Relaxed crystal structures

TlTaF6 (R-3), relaxed in r2SCAN+rVV10:
{"group": "R-3", "cell": {"a": 7.493, "c": 7.621}, "sites": [["Ta", "3a", 0, 0, 0], ["Tl", "3b", 0, 0, 0.5], ["F", "18f", 0.0515, 0.2264, 0.1476]]}

HgPtF6 (R-3), relaxed in r2SCAN+rVV10:
{"group": "R-3", "cell": {"a": 5.054, "c": 14.789}, "sites": [["Pt", "3a", 0, 0, 0], ["Hg", "3b", 0, 0, 0.5], ["F", "18f", 0.327, 0.2906, 0.0772]]}

LuIrF6 (R-3), relaxed in r2SCAN+rVV10:
{"group": "R-3", "cell": {"a": 5.07, "c": 14.734}, "sites": [["Ir", "3a", 0, 0, 0], ["Lu", "3b", 0, 0, 0.5], ["F", "18f", 0.315, 0.3169, 0.0818]]}

LuF3 (P63/m), relaxed in r2SCAN+rVV10:
{"group": "P6_3/m", "cell": {"a": 5.731, "c": 3.484}, "sites": [["Lu", "2c", "1/3", "2/3", 0.25], ["F", "6h", 0.4009, 0.316, 0.25]]}

LuF3 (Pnma), relaxed in r2SCAN+rVV10:
{"group": "Pnma", "cell": {"a": 6.165, "b": 6.724, "c": 4.351}, "sites": [["Lu", "4c", 0.3696, 0.25, 0.0588], ["F", "4c", 0.5244, 0.25, 0.5958], ["F", "8d", 0.1663, 0.0621, 0.3726]]}

LuBiF6 (P-6), relaxed in r2SCAN+rVV10:
{"group": "P-6", "cell": {"a": 5.901, "c": 3.608}, "sites": [["Lu", "1c", "1/3", "2/3", 0], ["Bi", "1f", "2/3", "1/3", 0.5], ["F", "3j", 0.3957, 0.3258, 0], ["F", "3k", 0.5923, 0.6912, 0.5]]}

TlLuF6 (P-6), relaxed in r2SCAN+rVV10:
{"group": "P-6", "cell": {"a": 5.772, "c": 3.499}, "sites": [["Lu", "1c", "1/3", "2/3", 0], ["Tl", "1f", "2/3", "1/3", 0.5], ["F", "3j", 0.3946, 0.3146, 0], ["F", "3k", 0.5974, 0.6867, 0.5]]}

HgHfF6 (P-6), relaxed in r2SCAN+rVV10:
{"group": "P-6", "cell": {"a": 5.862, "c": 3.42}, "sites": [["Hf", "1c", "1/3", "2/3", 0], ["Hg", "1f", "2/3", "1/3", 0.5], ["F", "3j", 0.3922, 0.3472, 0], ["F", "3k", 0.5875, 0.7037, 0.5]]}

TlLuF6 (P-6m2), relaxed in r2SCAN+rVV10:
{"group": "P-6m2", "cell": {"a": 3.905, "c": 6.76}, "sites": [["Lu", "1c", "1/3", "2/3", 0], ["Tl", "1f", "2/3", "1/3", 0.5], ["F", "1a", 0, 0, 0], ["F", "1b", 0, 0, 0.5], ["F", "2h", "1/3", "2/3", 0.321], ["F", "2i", "2/3", "1/3", 0.1729]]}
